Relaxed structures: R-3 Mo3Te4(11-20) on P63/mmc MnAs(10-10)

1 cell of Mo3Te4(11-20) on 3 of MnAs(10-10), with [1-10-1] along [1-21-3]; the film is strained by −4.2% and −4.8% in the plane and +4.5% along its normal. The learned potential PET-MAD placed the film on the substrate, for up to three pairs of terminations. DFT then relaxed up to 6 Å on each side of the interface, with the rest of the substrate held and the rest of the film rigid, and the same atoms of each slab alone.

The interface (24 As, 24 Mn, 18 Mo and 24 Te atoms), relaxed in r2SCAN+rVV10:
90
Lattice="3.736 5.6858 0 -7.472 5.6858 0 0 0 44.8" pbc="T T F"
As 0 1.422 7.264
As -3.736 7.107 7.264
As 0 7.107 7.264
Mn -1.868 2.843 8.343
Mn 1.868 2.843 8.343
Mn -5.604 5.686 8.343
Mn -1.868 5.686 8.343
Mn 1.868 5.686 8.343
Mn -1.868 8.529 8.343
As -3.736 4.264 9.421
As 0 4.264 9.421
As -3.736 9.95 9.421
As -1.868 1.421 10.5
As -5.604 7.107 10.5
As -1.868 7.107 10.5
Mn 0 0 11.578
Mn -3.736 2.843 11.578
Mn 0 2.843 11.578
Mn -3.736 5.686 11.578
Mn 0 5.686 11.578
Mn -3.736 8.529 11.578
As -5.604 4.264 12.657
As -1.868 4.264 12.657
As 1.868 4.264 12.657
As 0 1.422 13.735
As -3.736 7.107 13.735
As 0 7.107 13.735
Mn -1.871 2.843 14.824
Mn 1.857 2.831 14.804
Mn -5.621 5.691 14.804
Mn -1.86 5.705 14.819
Mn 1.871 5.691 14.809
Mn -1.855 8.528 14.803
As -3.724 4.308 15.832
As -0.004 4.274 15.821
As -3.75 9.909 15.825
As -5.61 7.095 16.994
As 1.867 7.097 17.043
As -1.852 7.153 17.01
Mn -3.747 11.319 17.931
Mn -3.667 2.917 17.954
Mn 0.013 2.888 17.972
Mn -0.06 5.643 17.985
Mn -3.664 5.678 18.026
Mn -3.803 8.564 18.034
As -5.591 4.276 18.905
As -1.821 4.211 19.134
As 1.832 4.346 19.079
Te -3.751 7.146 20.435
Te -5.711 4.374 21.736
Te 1.532 4.137 22.124
Mo -5.933 7.104 22.105
Mo -3.675 5.738 22.806
Mo -3.757 8.378 23.006
Te -0.754 1.365 23.515
Te -1.427 6.889 23.663
Mo -5.942 5.654 24.299
Mo 1.48 2.58 24.513
Te -3.756 4.081 24.947
Mo -3.702 6.856 25.208
Te -3.881 9.572 25.523
Te -0.122 4.505 25.759
Te -5.856 6.729 26.84
Te -2.097 1.64 27.045
Mo -2.268 4.347 27.393
Te -2.171 7.098 27.622
Mo 0.008 2.946 28.1
Mo -0.016 5.551 28.354
Te 2.262 4.153 28.986
Te -4.523 4.251 28.96
Mo -2.243 2.85 29.594
Mo -2.269 5.45 29.862
Te -0.094 1.303 30.34
Mo 0.007 4.049 30.56
Te -0.158 6.753 30.905
Te -3.881 7.351 31.113
Te -2.123 3.861 32.191
Te -5.848 4.469 32.387
Mo -6.032 7.172 32.747
Te 1.526 4.269 32.995
Mo -3.726 5.758 33.444
Mo -3.77 8.381 33.726
Te -0.841 1.414 34.305
Te -1.458 6.981 34.368
Mo -5.959 5.656 34.936
Mo 1.431 2.571 35.137
Te -3.767 4.142 35.693
Mo -3.768 6.835 35.821
Te -3.915 9.559 36.351
Te -5.949 6.86 37.49

The strained slab of R-3 Mo3Te4(11-20) alone (18 Mo and 24 Te atoms), relaxed in r2SCAN+rVV10:
42
Lattice="3.736 5.6858 0 -7.472 5.6858 0 0 0 30.24" pbc="T T F"
Te -3.672 7.38 6.655
Te -5.794 4.646 7.739
Mo -5.84 7.376 8.25
Te 1.575 4.348 8.478
Mo -3.649 5.923 8.936
Mo -3.658 8.565 9.251
Te -0.684 1.483 9.612
Te -1.397 7.034 9.827
Mo -5.899 5.75 10.381
Mo 1.544 2.695 10.7
Te -3.706 4.18 11.014
Mo -3.686 6.946 11.377
Te -3.811 9.689 11.753
Te -0.123 4.576 11.92
Te -5.857 6.785 12.986
Te -2.097 1.696 13.192
Mo -2.269 4.403 13.54
Te -2.172 7.154 13.768
Mo 0.007 3.002 14.247
Mo -0.016 5.607 14.501
Te 2.261 4.209 15.133
Te -4.524 4.307 15.107
Mo -2.244 2.906 15.741
Mo -2.269 5.507 16.009
Te -0.095 1.359 16.487
Mo 0.007 4.105 16.707
Te -0.158 6.809 17.052
Te -3.881 7.407 17.26
Te -2.123 3.917 18.338
Te -5.848 4.525 18.534
Mo -6.033 7.228 18.894
Te 1.525 4.325 19.142
Mo -3.727 5.814 19.591
Mo -3.77 8.437 19.873
Te -0.841 1.47 20.452
Te -1.459 7.037 20.515
Mo -5.96 5.712 21.083
Mo 1.43 2.627 21.284
Te -3.768 4.198 21.84
Mo -3.768 6.891 21.968
Te -3.915 9.615 22.498
Te -5.95 6.916 23.637
